Relaxed point defects in CuMg2AlTe4 (Pmn21)

Each is one defect in a periodic cell, named by the atoms that it adds and removes. Nearby atoms may have rearranged, and its site needn't be the most stable one. Unless it was free, the lattice is the bulk crystal's, which may come from another functional.

Al in place of one Te atom (Al7Cu6Mg12Te23, charge -1), loosely relaxed in r2SCAN+rVV10:
48
Lattice="0 7.6324 -7.2325 8.7362 0 -7.2325 -8.7362 -7.6324 -7.2325" pbc="T T T"
Al 0.093 -1.235 -18.081
Te -2.153 -2.55 -17.346
Al -0.007 0.887 -16.678
Cu 0.02 -6.472 -14.55
Mg -2.136 -2.499 -14.56
Mg 2.143 -2.526 -14.564
Al -4.276 1.272 -14.507
Al 4.224 1.263 -14.49
Mg 6.548 5.095 -14.48
Cu -0.035 1.292 -14.397
Te -2.108 -5.167 -13.715
Te -4.313 -1.14 -13.476
Te -2.175 2.486 -13.507
Te 2.107 2.497 -13.53
Te 0.004 -1.155 -13.407
Mg 1.574 -4.994 -11.017
Mg -6.289 -5.281 -10.864
Mg -1.612 -4.939 -10.928
Cu 4.341 -1.208 -10.892
Cu -4.45 -1.147 -10.871
Mg 6.6 2.447 -10.921
Cu 4.473 6.434 -10.856
Al -0.027 -1.224 -10.783
Mg 2.146 2.555 -10.76
Mg -2.456 2.472 -10.746
Te -6.465 -2.617 -10.11
Te 2.196 -2.421 -10.023
Te -2.272 -2.348 -10.013
Te 2.284 5.241 -10.026
Te -3.917 -6.44 -9.895
Te -4.83 1.244 -9.884
Te 4.373 1.174 -9.877
Te -0.112 1.223 -9.825
Al 4.412 1.274 -7.251
Mg -2.219 -2.531 -7.235
Mg 2.193 -2.518 -7.239
Cu -0.007 1.2 -7.239
Mg 2.235 5.108 -7.232
Te -6.551 -5.211 -6.536
Te -2.237 2.403 -6.49
Te 2.18 2.423 -6.431
Te 0.018 6.407 -6.294
Te -4.42 -1.155 -6.248
Te -0.016 -1.192 -6.241
Te 4.382 -1.138 -6.225
Al 0.011 -1.312 -3.612
Te -2.243 -2.445 -2.806
Te 0.1 1.126 -2.681

Al in place of one Te atom (Al7Cu6Mg12Te23, charge -3), loosely relaxed in r2SCAN+rVV10:
48
Lattice="0 7.6324 -7.2325 8.7362 0 -7.2325 -8.7362 -7.6324 -7.2325" pbc="T T T"
Mg 2.157 2.617 -18.326
Al 0.051 -1.197 -18.17
Te -2.171 -2.417 -17.342
Te -0.002 1.212 -17.114
Cu 0.178 -6.389 -14.746
Al 4.416 1.298 -14.557
Mg -2.101 -2.583 -14.521
Cu 0.017 1.194 -14.528
Mg 6.583 5.159 -14.539
Mg 2.337 -2.699 -14.387
Al -4.579 1.359 -14.411
Te -2.091 -5.271 -13.787
Te -2.127 2.394 -13.709
Te 2.191 2.46 -13.708
Te -4.278 -1.232 -13.557
Te 0.085 -1.183 -13.531
Mg -2.218 -5.152 -10.99
Cu -4.399 -1.239 -10.972
Mg -2.237 2.477 -10.963
Mg 6.547 2.575 -10.968
Al -0.007 -1.271 -10.921
Cu 4.392 -1.144 -10.89
Mg 2.148 2.517 -10.912
Cu 4.371 6.43 -10.923
Te -2.222 -2.468 -10.114
Te -6.554 -2.389 -10.058
Te -2.229 5.141 -10.106
Te 2.199 5.174 -10.083
Te 2.231 -2.371 -10.043
Te -4.357 -6.466 -9.923
Te -4.433 1.186 -9.932
Te -0.033 1.152 -9.887
Te 4.37 1.25 -9.894
Mg -6.633 -5.088 -9.099
Mg -2.249 -2.618 -7.317
Mg 2.225 -2.508 -7.284
Cu 0.101 1.221 -7.279
Al 4.296 1.369 -7.232
Mg 2.244 5.023 -7.221
Al -6.735 -5.246 -6.451
Te -2.109 2.485 -6.524
Te -0.032 -1.236 -6.374
Te 0.034 6.481 -6.353
Te 4.388 -1.123 -6.295
Te 2.147 2.435 -6.287
Te -4.297 -1.069 -6.244
Al -0.019 -1.334 -3.745
Te -0.077 1.08 -2.882

Al in place of one Te atom (Al7Cu6Mg12Te23, charge +2, atomic moments summing to 0.4 μB), relaxed in r2SCAN+rVV10:
48
Lattice="0 7.6324 -7.2325 8.7362 0 -7.2325 -8.7362 -7.6324 -7.2325" pbc="T T T"
Al 0.036 -1.338 -18.115
Te -2.196 -2.467 -17.352
Te -0.118 1.068 -17.134
Mg 2.107 2.544 -16.807
Mg 2.188 -1.708 -14.693
Mg -2.174 -2.504 -14.591
Cu -0.371 -6.478 -14.542
Cu 0.025 1.173 -14.545
Al 4.541 1.299 -14.475
Mg 6.6 5.2 -14.521
Al -4.282 1.192 -14.448
Te 2.218 2.474 -13.778
Te -2.122 2.45 -13.664
Te -2.277 -5.105 -13.636
Te -4.328 -1.22 -13.426
Te -0.087 -1.157 -13.417
Mg -6.525 -5.195 -10.901
Mg -2.238 -5.079 -10.862
Cu -4.358 -1.29 -10.853
Mg -2.173 2.517 -10.879
Mg 2.148 2.486 -10.925
Mg 6.565 2.505 -10.881
Cu 4.385 6.412 -10.896
Al -0.008 -1.263 -10.791
Cu 4.418 -1.178 -10.8
Te 2.247 -2.413 -10.071
Te 2.254 5.142 -10.119
Te -2.197 5.175 -10.053
Te -6.502 -2.531 -10.049
Te -2.201 -2.458 -10.008
Te -4.337 1.113 -9.87
Te 4.36 1.215 -9.881
Te -4.361 -6.506 -9.843
Te -0.001 1.158 -9.835
Mg 2.237 -2.383 -7.256
Cu -0.008 1.205 -7.258
Al 4.303 1.291 -7.266
Mg 2.295 5.053 -7.348
Mg -2.177 -2.526 -7.24
Al -6.887 -5.848 -6.835
Te -2.062 2.548 -6.423
Te 2.111 2.452 -6.427
Te 0.152 6.498 -6.282
Te -0.002 -1.157 -6.241
Te 4.433 -1.096 -6.23
Te -4.279 -1.082 -6.148
Al 0.023 -1.325 -3.63
Te 0.019 1.119 -2.603

Al in place of one Te atom (Al7Cu6Mg12Te23, charge -2, atomic moments summing to 0.3 μB), loosely relaxed in r2SCAN+rVV10:
48
Lattice="0 7.6324 -7.2325 8.7362 0 -7.2325 -8.7362 -7.6324 -7.2325" pbc="T T T"
Mg 2.172 2.632 -18.295
Al 0.068 -1.209 -18.144
Te -2.169 -2.405 -17.355
Te 0.027 1.205 -17.112
Cu 0.099 -6.286 -14.778
Al 4.404 1.269 -14.551
Mg -2.128 -2.546 -14.543
Cu 0.027 1.241 -14.529
Al -4.493 1.278 -14.455
Mg 6.647 5.193 -14.534
Mg 2.165 -2.639 -14.394
Te -2.125 -5.212 -13.776
Te -2.141 2.402 -13.703
Te 2.2 2.461 -13.7
Te -4.306 -1.244 -13.526
Te 0.02 -1.13 -13.504
Mg -2.183 -5.142 -10.981
Mg 6.506 2.587 -10.984
Cu 4.368 6.419 -10.953
Cu -4.375 -1.25 -10.938
Al -0.004 -1.258 -10.883
Cu 4.396 -1.163 -10.914
Mg -2.231 2.468 -10.944
Mg 2.147 2.511 -10.909
Te -2.207 -2.473 -10.095
Te -2.224 5.135 -10.103
Te 2.215 5.174 -10.084
Te -6.527 -2.439 -10.029
Te 2.235 -2.371 -10.045
Te -4.329 -6.479 -9.934
Te -4.43 1.168 -9.93
Te -0.03 1.16 -9.864
Te 4.361 1.228 -9.906
Mg -6.66 -5.169 -9.211
Mg -2.221 -2.601 -7.303
Mg 2.242 -2.51 -7.28
Cu 0.098 1.235 -7.257
Al 4.292 1.358 -7.251
Mg 2.235 4.996 -7.24
Al -6.684 -5.32 -6.458
Te -2.123 2.489 -6.528
Te -0.014 -1.226 -6.363
Te -4.349 -1.139 -6.269
Te 4.418 -1.124 -6.313
Te 2.158 2.427 -6.263
Te 0.112 6.586 -6.337
Al -0.013 -1.36 -3.743
Te -0.131 1.068 -2.888

Al in place of one Cu atom (Al7Cu5Mg12Te24, charge +2), loosely relaxed in r2SCAN+rVV10:
48
Lattice="0 7.6324 -7.2325 8.7362 0 -7.2325 -8.7362 -7.6324 -7.2325" pbc="T T T"
Al -0.002 -1.247 -18.023
Mg 2.18 2.532 -17.998
Te -2.219 -2.434 -17.297
Te 0 1.152 -17.048
Al 0.008 -6.424 -14.47
Mg -2.161 -2.424 -14.523
Mg 2.193 -2.41 -14.512
Al -4.303 1.214 -14.501
Al 4.373 1.268 -14.463
Mg 6.467 5.066 -14.544
Cu 0 1.224 -14.446
Te -2.171 -5.156 -13.651
Te -2.168 2.463 -13.663
Te 2.159 2.46 -13.671
Te 0.003 -1.155 -13.457
Te -4.365 -1.158 -13.43
Mg -6.509 -5.075 -10.867
Cu 4.358 -1.218 -10.88
Mg -2.159 2.483 -10.87
Mg 2.147 2.479 -10.896
Mg 6.485 2.553 -10.889
Cu 4.359 6.416 -10.874
Mg -2.164 -5.098 -10.783
Al -0.001 -1.266 -10.83
Cu -4.361 -1.196 -10.842
Te -6.52 -2.431 -10.06
Te 2.239 5.152 -10.065
Te -2.223 -2.442 -10.049
Te 2.221 -2.437 -10.045
Te -4.371 -6.475 -9.878
Te -4.355 1.179 -9.857
Te 4.359 1.162 -9.88
Te 0.004 1.138 -9.805
Mg -2.181 -2.499 -7.261
Mg 2.187 -2.515 -7.256
Al 4.313 1.211 -7.283
Mg 2.278 5.078 -7.31
Cu 0.013 1.217 -7.227
Te -6.559 -5.155 -6.411
Te -2.135 2.45 -6.418
Te 2.169 2.456 -6.409
Te 0.003 6.411 -6.266
Te 0.007 -1.158 -6.224
Te -4.35 -1.144 -6.22
Te 4.377 -1.15 -6.215
Al -0.002 -1.388 -3.627
Te -2.238 -2.468 -2.836
Te -0.008 1.133 -2.641

Al in place of one Mg atom (Al13Cu12Mg23Te48, charge +1), relaxed in r2SCAN+rVV10:
96
Lattice="8.7362 7.6324 -7.2325 -8.7362 7.6324 -7.2325 0 15.2648 7.2325" pbc="T T T"
Al 0.036 13.976 -10.878
Al -0.035 21.589 -10.878
Te -2.187 12.85 -10.04
Te 2.221 12.802 -10.036
Te 0.074 16.473 -9.878
Te 0.025 23.985 -9.83
Mg -2.191 12.771 -7.253
Mg 6.529 12.76 -7.264
Cu 0.018 16.504 -7.268
Cu 0.009 8.838 -7.246
Al -4.335 8.885 -7.203
Al 4.36 8.904 -7.243
Mg -6.54 12.764 -7.235
Mg 2.189 12.753 -7.241
Al -4.373 16.545 -7.236
Al 4.338 16.571 -7.213
Mg -2.21 20.395 -7.236
Mg 2.203 20.39 -7.231
Cu -0.001 24.108 -7.238
Te -2.142 10.1 -6.435
Te 2.154 10.091 -6.425
Te 6.574 10.1 -6.433
Te -2.15 17.719 -6.443
Te 2.143 17.741 -6.406
Te -2.152 25.359 -6.418
Te 2.151 25.356 -6.43
Te -6.585 10.074 -6.292
Te 0.001 14.12 -6.26
Te 0 21.721 -6.252
Te 0 29.358 -6.253
Te -4.37 14.124 -6.216
Te 4.363 14.148 -6.235
Mg -2.15 10.169 -3.661
Mg 6.537 10.17 -3.659
Cu -4.393 6.444 -3.634
Al -0.001 6.352 -3.611
Cu 4.361 6.408 -3.627
Al -6.565 10.129 -3.624
Mg 2.168 10.135 -3.634
Cu -4.371 14.004 -3.631
Al 0.007 14.005 -3.629
Cu 4.353 14.057 -3.64
Mg 6.585 17.75 -3.64
Mg -6.561 17.768 -3.637
Mg -2.188 17.756 -3.642
Mg 2.169 17.775 -3.608
Al -0.005 21.614 -3.622
Cu -4.372 21.697 -3.607
Cu 4.371 21.672 -3.63
Mg -2.171 25.423 -3.627
Mg 2.169 25.392 -3.641
Te -2.238 5.205 -2.814
Te 2.212 5.157 -2.787
Te -6.523 12.682 -2.847
Te -2.198 12.808 -2.807
Te 2.208 12.805 -2.818
Te 6.503 12.808 -2.803
Te -6.523 20.434 -2.808
Te -2.22 20.429 -2.815
Te 2.211 20.444 -2.812
Te 6.53 20.423 -2.817
Te -4.447 8.866 -2.678
Te -0.018 8.769 -2.593
Te 4.378 8.795 -2.628
Te -4.386 16.389 -2.632
Te -0.01 16.408 -2.592
Te 4.377 16.436 -2.63
Te -0.009 24.032 -2.602
Te -4.379 24.092 -2.589
Te 4.369 24.061 -2.633
Cu -0.001 1.221 0.017
Cu 0.003 8.85 -0.006
Mg -2.184 12.771 -0.014
Mg 2.196 12.773 -0.021
Al -4.37 16.543 -0.004
Cu -0.002 16.482 -0.002
Al 4.373 16.544 -0.001
Mg -6.54 20.38 -0.028
Mg -2.18 20.381 -0.028
Mg 2.197 20.394 -0.024
Mg 6.527 20.383 -0.027
Te -2.165 10.091 0.786
Te 2.155 10.1 0.803
Te -2.159 17.723 0.81
Te 2.156 17.728 0.797
Te -0.008 6.459 0.979
Te -4.365 14.127 1.011
Te 0.003 14.107 1.008
Te 4.363 14.137 1.036
Te -4.362 21.741 1.018
Te 0.002 21.726 1
Te 4.367 21.76 1.02
Al 0.001 13.995 3.632
Mg -2.178 17.785 3.603
Mg 2.163 17.767 3.578
Te 0.001 16.421 4.662

One Cu vacancy (Al12Cu11Mg24Te48, charge -1), relaxed in r2SCAN+rVV10:
95
Lattice="8.7362 7.6324 -7.2325 -8.7362 7.6324 -7.2325 0 15.2648 7.2325" pbc="T T T"
Al 0.001 13.978 -10.891
Al 0.001 21.616 -10.857
Te -2.211 12.808 -10.031
Te 2.212 12.807 -10.031
Te 0 16.402 -9.836
Te -0.001 24.03 -9.824
Mg -2.194 20.396 -7.252
Mg 2.197 20.395 -7.251
Cu 0.002 8.834 -7.242
Al -4.366 8.949 -7.209
Al 4.368 8.947 -7.21
Mg -6.518 12.716 -7.233
Mg 6.523 12.714 -7.233
Mg -2.195 12.759 -7.247
Mg 2.2 12.758 -7.246
Al -4.363 16.548 -7.237
Cu 0.002 16.487 -7.248
Al 4.367 16.546 -7.236
Cu 0.001 24.126 -7.229
Te 6.573 10.075 -6.451
Te -6.57 10.077 -6.449
Te -2.122 10.097 -6.421
Te 2.126 10.097 -6.422
Te -2.154 17.733 -6.417
Te 2.157 17.732 -6.416
Te -2.157 25.378 -6.423
Te 2.157 25.378 -6.424
Te -4.364 14.141 -6.211
Te 0.003 14.105 -6.238
Te 4.369 14.139 -6.209
Te 0.002 21.735 -6.237
Te 0.003 29.472 -6.236
Mg -6.564 10.13 -3.692
Mg 6.565 10.129 -3.694
Al 0 6.34 -3.6
Cu -4.365 6.408 -3.63
Cu 4.364 6.409 -3.63
Mg -2.174 10.129 -3.638
Mg 2.174 10.128 -3.638
Cu -4.373 14.045 -3.622
Al 0 13.985 -3.617
Cu 4.371 14.044 -3.621
Mg -6.566 17.783 -3.622
Mg -2.171 17.771 -3.627
Mg 2.171 17.771 -3.627
Mg 6.566 17.783 -3.621
Al 0 21.62 -3.61
Cu -4.376 21.683 -3.609
Cu 4.373 21.682 -3.609
Mg -2.181 25.414 -3.631
Mg 2.178 25.414 -3.632
Te -2.213 5.156 -2.805
Te 2.214 5.156 -2.804
Te -6.528 12.795 -2.805
Te -2.212 12.799 -2.805
Te 2.212 12.798 -2.805
Te 6.529 12.794 -2.806
Te -6.537 20.44 -2.795
Te -2.211 20.435 -2.798
Te 2.21 20.434 -2.798
Te 6.537 20.441 -2.795
Te -4.374 8.8 -2.625
Te 0 8.766 -2.592
Te 4.376 8.801 -2.626
Te -4.368 16.434 -2.617
Te -0.001 16.399 -2.591
Te 4.368 16.434 -2.617
Te -0.002 24.037 -2.602
Te -4.364 24.077 -2.614
Te 4.361 24.076 -2.615
Cu 0.001 8.842 0.002
Mg -2.198 12.759 -0.013
Mg 2.2 12.76 -0.013
Cu 0.001 16.479 0.002
Al -4.368 16.553 0.013
Al 4.369 16.553 0.013
Mg -6.595 20.439 0.015
Mg -2.205 20.388 -0.001
Mg 2.207 20.386 -0.001
Mg 6.6 20.44 0.015
Te -2.158 10.094 0.817
Te 2.16 10.094 0.816
Te -2.153 17.723 0.83
Te 2.154 17.721 0.83
Te 0.002 6.449 0.984
Te -4.37 14.131 1.029
Te 0 14.087 0.984
Te 4.372 14.132 1.029
Te 0.002 21.717 1.002
Te -4.366 21.772 1.013
Te 4.369 21.771 1.012
Al 0 14.044 3.621
Mg -2.114 17.722 3.641
Mg 2.111 17.723 3.642
Te -0.001 16.368 4.754

Mg in place of one Al atom (Al11Cu12Mg25Te48, charge -1), relaxed in r2SCAN+rVV10:
96
Lattice="8.7362 7.6324 -7.2325 -8.7362 7.6324 -7.2325 0 15.2648 7.2325" pbc="T T T"
Al 0.003 13.997 -10.839
Mg 0.001 21.598 -10.826
Te -2.205 12.806 -10.031
Te 2.21 12.804 -10.03
Te 0.003 16.41 -9.831
Te -0.001 24.136 -9.782
Mg -6.554 12.765 -7.264
Mg 6.566 12.764 -7.264
Mg -2.21 20.375 -7.267
Mg 2.215 20.376 -7.267
Cu 0.002 8.847 -7.235
Al -4.375 8.916 -7.223
Al 4.38 8.915 -7.224
Mg -2.201 12.767 -7.241
Mg 2.212 12.767 -7.24
Al -4.366 16.535 -7.226
Cu 0.005 16.479 -7.238
Al 4.375 16.535 -7.226
Cu 0.002 24.141 -7.215
Te -6.576 10.095 -6.412
Te -2.156 10.097 -6.425
Te 2.161 10.095 -6.426
Te 6.582 10.093 -6.412
Te -2.153 17.713 -6.406
Te 2.163 17.715 -6.406
Te -2.169 25.364 -6.395
Te 2.174 25.364 -6.396
Te 0.001 21.729 -6.253
Te -4.37 14.122 -6.205
Te 0.005 14.091 -6.239
Te 4.382 14.122 -6.206
Te 0.003 29.357 -6.234
Al 0.003 6.349 -3.605
Cu -4.366 6.396 -3.63
Cu 4.367 6.395 -3.63
Mg -6.529 10.149 -3.606
Mg -2.179 10.14 -3.633
Mg 2.183 10.138 -3.634
Mg 6.535 10.146 -3.606
Cu -4.337 14.045 -3.618
Al 0.003 13.981 -3.611
Cu 4.341 14.042 -3.618
Mg -6.592 17.774 -3.619
Mg -2.175 17.762 -3.625
Mg 2.178 17.762 -3.625
Mg 6.592 17.775 -3.62
Al 0.002 21.614 -3.635
Cu -4.363 21.686 -3.616
Cu 4.363 21.686 -3.617
Mg -2.171 25.405 -3.617
Mg 2.172 25.404 -3.618
Te 2.217 5.148 -2.827
Te -2.212 5.15 -2.827
Te -6.403 12.744 -2.764
Te 6.408 12.742 -2.764
Te -2.192 12.803 -2.802
Te 2.196 12.801 -2.801
Te -6.511 20.449 -2.802
Te -2.206 20.434 -2.804
Te 2.209 20.433 -2.803
Te 6.514 20.45 -2.803
Te -4.348 8.765 -2.618
Te 0.002 8.779 -2.625
Te 4.353 8.764 -2.618
Te -4.373 16.437 -2.625
Te 0.001 16.399 -2.59
Te 4.376 16.434 -2.624
Te 0 24.024 -2.593
Te -4.366 24.071 -2.614
Te 4.369 24.072 -2.615
Cu 0.003 1.217 0.003
Cu 0.007 8.842 -0.031
Mg -2.203 12.747 -0.013
Mg 2.209 12.749 -0.012
Al -4.367 16.535 -0.003
Cu 0.002 16.468 -0.001
Al 4.372 16.535 -0.003
Mg -6.54 20.385 -0.018
Mg -2.189 20.391 -0.015
Mg 2.195 20.39 -0.014
Mg 6.546 20.384 -0.019
Te -2.149 10.088 0.81
Te 2.16 10.089 0.811
Te -2.151 17.723 0.802
Te 2.155 17.723 0.802
Te 0.006 6.45 0.894
Te -4.364 14.13 1.034
Te 0.002 14.082 0.997
Te 4.37 14.13 1.034
Te 0.003 21.727 0.998
Te -4.366 21.758 1.014
Te 4.373 21.757 1.014
Al 0.002 13.978 3.624
Mg -2.167 17.758 3.591
Mg 2.17 17.756 3.591
Te 0.001 16.395 4.642
